Relaxed structures from a DFT study of (CH3)3CNH2 adsorbed on Mo/Si-terminated tetragonal MoSi2(110)

They can include metastable forms and reference structures, such as a clean host or a free molecule. Learned potentials proposed many of the starting structures, and made any amorphous part.

A slab (C4H11Mo28NSi56), relaxed in rev-vdW-DF2 with the first 42 atoms held:
100
Lattice="12.0174 0 0 -6.0044 10.4182 0 0 0 25" pbc="T T F"
Si 10.746 0.245 6
Mo 8.155 0.744 6
Si 5.564 1.243 6
Si 3.021 1.733 6
Mo 0.43 2.232 6
Si 9.857 2.732 6
Si 7.314 3.222 6
Mo 4.723 3.721 6
Si 2.132 4.22 6
Si -0.411 4.71 6
Mo -3.002 5.209 6
Si 6.424 5.708 6
Si 3.881 6.198 6
Mo 1.29 6.697 6
Si -1.301 7.197 6
Si -3.844 7.686 6
Mo 5.583 8.186 6
Si 2.992 8.685 6
Si 0.449 9.175 6
Mo -2.142 9.674 6
Si -4.733 10.173 6
Mo 0 0 8.274
Si 9.426 0.499 8.274
Si 6.884 0.989 8.274
Mo 4.293 1.488 8.274
Si 1.702 1.988 8.274
Si -0.841 2.477 8.274
Mo 8.585 2.977 8.274
Si 5.994 3.476 8.274
Si 3.451 3.966 8.274
Mo 0.86 4.465 8.274
Si -1.731 4.964 8.274
Si 7.744 5.454 8.274
Mo 5.153 5.953 8.274
Si 2.562 6.452 8.274
Si 0.019 6.942 8.274
Mo -2.572 7.441 8.274
Si 6.854 7.941 8.274
Si 4.312 8.431 8.274
Mo 1.721 8.93 8.274
Si -0.871 9.429 8.274
Si -3.413 9.919 8.274
Mo 8.155 0.743 10.519
Mo 0.427 2.219 10.529
Mo 4.721 3.719 10.514
Mo -3.003 5.209 10.515
Mo 1.291 6.699 10.512
Mo 5.587 8.2 10.531
Mo -2.14 9.675 10.517
Si 10.75 0.245 10.588
Si 5.566 1.244 10.569
Si 3.023 1.734 10.564
Si 9.854 2.732 10.568
Si 7.313 3.223 10.569
Si 2.133 4.221 10.566
Si -0.412 4.713 10.565
Si 6.424 5.707 10.568
Si 3.88 6.195 10.565
Si -1.3 7.196 10.567
Si -3.843 7.686 10.567
Si 2.989 8.684 10.566
Si 0.447 9.174 10.572
Si -4.731 10.173 10.578
Mo 4.294 1.492 12.717
Mo 8.587 2.98 12.722
Mo 0.86 4.47 12.712
Mo 5.15 5.949 12.715
Mo -2.571 7.441 12.717
Mo 1.72 8.922 12.723
Mo 0.003 0.005 12.813
Si 9.38 0.503 12.812
Si 6.905 0.986 12.835
Si 1.683 2.011 12.81
Si -0.82 2.514 12.815
Si 5.971 3.477 12.822
Si 3.473 3.963 12.833
Si -1.755 4.97 12.826
Si 7.766 5.456 12.833
Si 2.537 6.449 12.823
Si 0.04 6.942 12.82
Si 6.827 7.921 12.822
Si 4.316 8.395 12.808
Si -0.898 9.433 12.838
Si -3.377 9.92 12.811
N 11.705 0.024 15.167
H 11.136 0.873 15.276
H 5.037 9.664 15.276
H 2.242 1.098 15.431
H -3.961 9.007 15.438
H 1.023 2.111 16.247
C 1.573 1.158 16.303
H 6.716 8.204 16.295
C -4.616 9.066 16.319
C -5.383 10.385 16.353
H 2.198 1.175 17.208
H -3.986 8.978 17.216
C 11.776 0.039 17.622
H 11.2 0.978 17.654
H 5.064 9.615 17.666
H 0.391 -0.001 18.521

A slab (C4H11Mo28NSi56), relaxed in rev-vdW-DF2 with the first 42 atoms held:
100
Lattice="12.0174 0 0 -6.0044 10.4182 0 0 0 25" pbc="T T F"
Si 10.746 0.245 6
Mo 8.155 0.744 6
Si 5.564 1.243 6
Si 3.021 1.733 6
Mo 0.43 2.232 6
Si 9.857 2.732 6
Si 7.314 3.222 6
Mo 4.723 3.721 6
Si 2.132 4.22 6
Si -0.411 4.71 6
Mo -3.002 5.209 6
Si 6.424 5.708 6
Si 3.881 6.198 6
Mo 1.29 6.697 6
Si -1.301 7.197 6
Si -3.844 7.686 6
Mo 5.583 8.186 6
Si 2.992 8.685 6
Si 0.449 9.175 6
Mo -2.142 9.674 6
Si -4.733 10.173 6
Mo 0 0 8.274
Si 9.426 0.499 8.274
Si 6.884 0.989 8.274
Mo 4.293 1.488 8.274
Si 1.702 1.988 8.274
Si -0.841 2.477 8.274
Mo 8.585 2.977 8.274
Si 5.994 3.476 8.274
Si 3.451 3.966 8.274
Mo 0.86 4.465 8.274
Si -1.731 4.964 8.274
Si 7.744 5.454 8.274
Mo 5.153 5.953 8.274
Si 2.562 6.452 8.274
Si 0.019 6.942 8.274
Mo -2.572 7.441 8.274
Si 6.854 7.941 8.274
Si 4.312 8.431 8.274
Mo 1.721 8.93 8.274
Si -0.871 9.429 8.274
Si -3.413 9.919 8.274
Mo 8.155 0.744 10.519
Mo 0.427 2.218 10.53
Mo 4.721 3.719 10.514
Mo 9.014 5.209 10.514
Mo 1.291 6.699 10.512
Mo 5.586 8.2 10.53
Mo -2.14 9.675 10.517
Si 10.75 0.244 10.588
Si 5.566 1.244 10.569
Si 3.023 1.734 10.565
Si 9.854 2.732 10.567
Si 7.313 3.223 10.569
Si 2.132 4.221 10.566
Si -0.412 4.713 10.565
Si 6.424 5.707 10.567
Si 3.88 6.195 10.564
Si -1.3 7.197 10.567
Si -3.843 7.686 10.566
Si 2.989 8.685 10.566
Si 0.447 9.174 10.572
Si -4.731 10.173 10.578
Mo 4.294 1.492 12.717
Mo 8.587 2.981 12.722
Mo 0.86 4.47 12.713
Mo 5.15 5.949 12.714
Mo -2.572 7.441 12.717
Mo 1.72 8.923 12.723
Mo 0.002 0.001 12.813
Si 9.38 0.504 12.812
Si 6.904 0.986 12.835
Si 1.682 2.01 12.814
Si -0.821 2.515 12.813
Si 5.971 3.476 12.822
Si 3.473 3.963 12.832
Si -1.756 4.971 12.826
Si 7.765 5.456 12.833
Si 2.537 6.449 12.824
Si 0.04 6.943 12.82
Si 6.827 7.92 12.818
Si 4.317 8.395 12.809
Si -0.898 9.433 12.839
Si -3.377 9.919 12.812
N 11.705 0.048 15.167
H 11.219 0.947 15.276
H 4.967 9.755 15.278
H 2.318 0.907 15.433
H -4.083 8.84 15.435
C 1.661 1.015 16.308
H 1.19 2.01 16.264
H 6.527 8.144 16.279
C -4.736 8.946 16.313
C -5.392 10.324 16.354
H 2.287 0.972 17.211
H -4.121 8.8 17.213
C 11.776 0.043 17.623
H 11.28 1.026 17.659
H 4.996 9.68 17.662
H -5.62 10.364 18.522

A slab (C4H11Mo28NSi56), relaxed in rev-vdW-DF2 with the first 42 atoms held:
100
Lattice="12.0174 0 0 -6.0044 10.4182 0 0 0 25" pbc="T T F"
Si 10.746 0.245 6
Mo 8.155 0.744 6
Si 5.564 1.243 6
Si 3.021 1.733 6
Mo 0.43 2.232 6
Si 9.857 2.732 6
Si 7.314 3.222 6
Mo 4.723 3.721 6
Si 2.132 4.22 6
Si -0.411 4.71 6
Mo -3.002 5.209 6
Si 6.424 5.708 6
Si 3.881 6.198 6
Mo 1.29 6.697 6
Si -1.301 7.197 6
Si -3.844 7.686 6
Mo 5.583 8.186 6
Si 2.992 8.685 6
Si 0.449 9.175 6
Mo -2.142 9.674 6
Si -4.733 10.173 6
Mo 0 0 8.274
Si 9.426 0.499 8.274
Si 6.884 0.989 8.274
Mo 4.293 1.488 8.274
Si 1.702 1.988 8.274
Si -0.841 2.477 8.274
Mo 8.585 2.977 8.274
Si 5.994 3.476 8.274
Si 3.451 3.966 8.274
Mo 0.86 4.465 8.274
Si -1.731 4.964 8.274
Si 7.744 5.454 8.274
Mo 5.153 5.953 8.274
Si 2.562 6.452 8.274
Si 0.019 6.942 8.274
Mo -2.572 7.441 8.274
Si 6.854 7.941 8.274
Si 4.312 8.431 8.274
Mo 1.721 8.93 8.274
Si -0.871 9.429 8.274
Si -3.413 9.919 8.274
Mo 8.157 0.745 10.517
Mo 0.43 2.232 10.519
Mo 4.72 3.707 10.53
Mo 9.014 5.207 10.514
Mo 1.289 6.698 10.514
Mo 5.583 8.188 10.513
Mo -2.139 9.688 10.53
Si 10.745 0.244 10.572
Si 5.566 1.243 10.578
Si 3.026 1.732 10.588
Si 9.859 2.732 10.569
Si 7.315 3.223 10.566
Si 2.129 4.221 10.566
Si -0.412 4.711 10.569
Si 6.425 5.71 10.567
Si 3.881 6.202 10.565
Si -1.301 7.195 10.567
Si -3.845 7.684 10.564
Si 2.993 8.685 10.567
Si 0.45 9.175 10.566
Si -4.735 10.173 10.567
Mo 8.587 2.98 12.717
Mo 0.862 4.47 12.722
Mo 5.152 5.958 12.714
Mo -2.575 7.437 12.714
Mo 1.721 8.93 12.717
Mo 6.014 10.412 12.724
Si 9.399 0.503 12.839
Si 6.921 0.988 12.811
Mo 4.295 1.488 12.812
Si 1.656 1.993 12.812
Si -0.82 2.475 12.834
Si 5.975 3.499 12.816
Si 3.471 4.004 12.81
Si -1.754 4.965 12.822
Si 7.766 5.451 12.832
Si 2.537 6.46 12.825
Si 0.041 6.944 12.833
Si 6.83 7.938 12.824
Si 4.334 8.431 12.821
Si -0.898 9.408 12.816
Si -3.406 9.884 12.812
N 3.994 1.565 15.168
H 3.21 0.911 15.285
H 3.578 2.499 15.273
H 6.68 2.241 15.425
H 0.108 10.207 15.434
C 6.033 2.395 16.301
H 5.633 3.421 16.256
H -1.343 9.611 16.281
C -0.535 10.36 16.313
C 4.911 1.361 16.352
H 6.659 2.31 17.202
H 0.071 10.173 17.212
C 4.073 1.562 17.623
H 3.245 0.837 17.668
H 3.647 2.577 17.657
H 4.693 1.424 18.52

A slab (C4H11Mo28NSi56), relaxed in rev-vdW-DF2 with the first 42 atoms held:
100
Lattice="12.0174 0 0 -6.0044 10.4182 0 0 0 25" pbc="T T F"
Si 10.746 0.245 6
Mo 8.155 0.744 6
Si 5.564 1.243 6
Si 3.021 1.733 6
Mo 0.43 2.232 6
Si 9.857 2.732 6
Si 7.314 3.222 6
Mo 4.723 3.721 6
Si 2.132 4.22 6
Si -0.411 4.71 6
Mo -3.002 5.209 6
Si 6.424 5.708 6
Si 3.881 6.198 6
Mo 1.29 6.697 6
Si -1.301 7.197 6
Si -3.844 7.686 6
Mo 5.583 8.186 6
Si 2.992 8.685 6
Si 0.449 9.175 6
Mo -2.142 9.674 6
Si -4.733 10.173 6
Mo 0 0 8.274
Si 9.426 0.499 8.274
Si 6.884 0.989 8.274
Mo 4.293 1.488 8.274
Si 1.702 1.988 8.274
Si -0.841 2.477 8.274
Mo 8.585 2.977 8.274
Si 5.994 3.476 8.274
Si 3.451 3.966 8.274
Mo 0.86 4.465 8.274
Si -1.731 4.964 8.274
Si 7.744 5.454 8.274
Mo 5.153 5.953 8.274
Si 2.562 6.452 8.274
Si 0.019 6.942 8.274
Mo -2.572 7.441 8.274
Si 6.854 7.941 8.274
Si 4.312 8.431 8.274
Mo 1.721 8.93 8.274
Si -0.871 9.429 8.274
Si -3.413 9.919 8.274
Mo 8.154 0.743 10.513
Mo 0.43 2.232 10.515
Mo 4.724 3.723 10.514
Mo -2.999 5.223 10.53
Mo 1.291 6.698 10.518
Mo 5.581 8.186 10.515
Mo -2.147 9.659 10.532
Si 10.745 0.245 10.567
Si 5.564 1.246 10.566
Si 3.022 1.735 10.567
Si 9.858 2.729 10.565
Si 7.312 3.221 10.565
Si 2.134 4.219 10.569
Si -0.408 4.709 10.566
Si 6.423 5.708 10.567
Si 3.88 6.198 10.568
Si -1.304 7.195 10.587
Si -3.845 7.685 10.58
Si 2.995 8.686 10.572
Si 0.453 9.175 10.563
Si -4.735 10.173 10.568
Mo 0.001 0.002 12.719
Mo 4.294 1.489 12.717
Mo 8.584 2.972 12.71
Mo 0.863 4.462 12.72
Mo 5.152 5.952 12.717
Mo 1.722 8.937 12.721
Si 9.406 0.499 12.819
Si 6.909 0.991 12.828
Si 1.679 1.988 12.829
Si -0.818 2.475 12.831
Si 5.972 3.478 12.829
Si 3.477 3.964 12.825
Si -1.75 4.938 12.815
Si 7.761 5.433 12.819
Si 2.545 6.456 12.831
Si 0.072 6.936 12.808
Mo -2.572 7.429 12.814
Si 6.82 7.942 12.809
Si 4.341 8.428 12.84
Si -0.873 9.462 12.8
Si -3.394 9.949 12.821
N -2.264 7.651 15.164
H -2.342 8.673 15.25
H -1.256 7.467 15.262
H 7.127 6.808 15.443
H 8.928 5.039 15.546
H -4.642 8.401 16.198
C 7.583 7.324 16.301
H -1.563 5.353 16.41
C -2.648 5.551 16.413
C -2.935 7.05 16.376
H 7.09 6.966 17.216
H 8.946 5.112 17.328
C -2.338 7.729 17.617
H -2.524 8.815 17.599
H -1.251 7.565 17.672
H -2.79 7.324 18.534
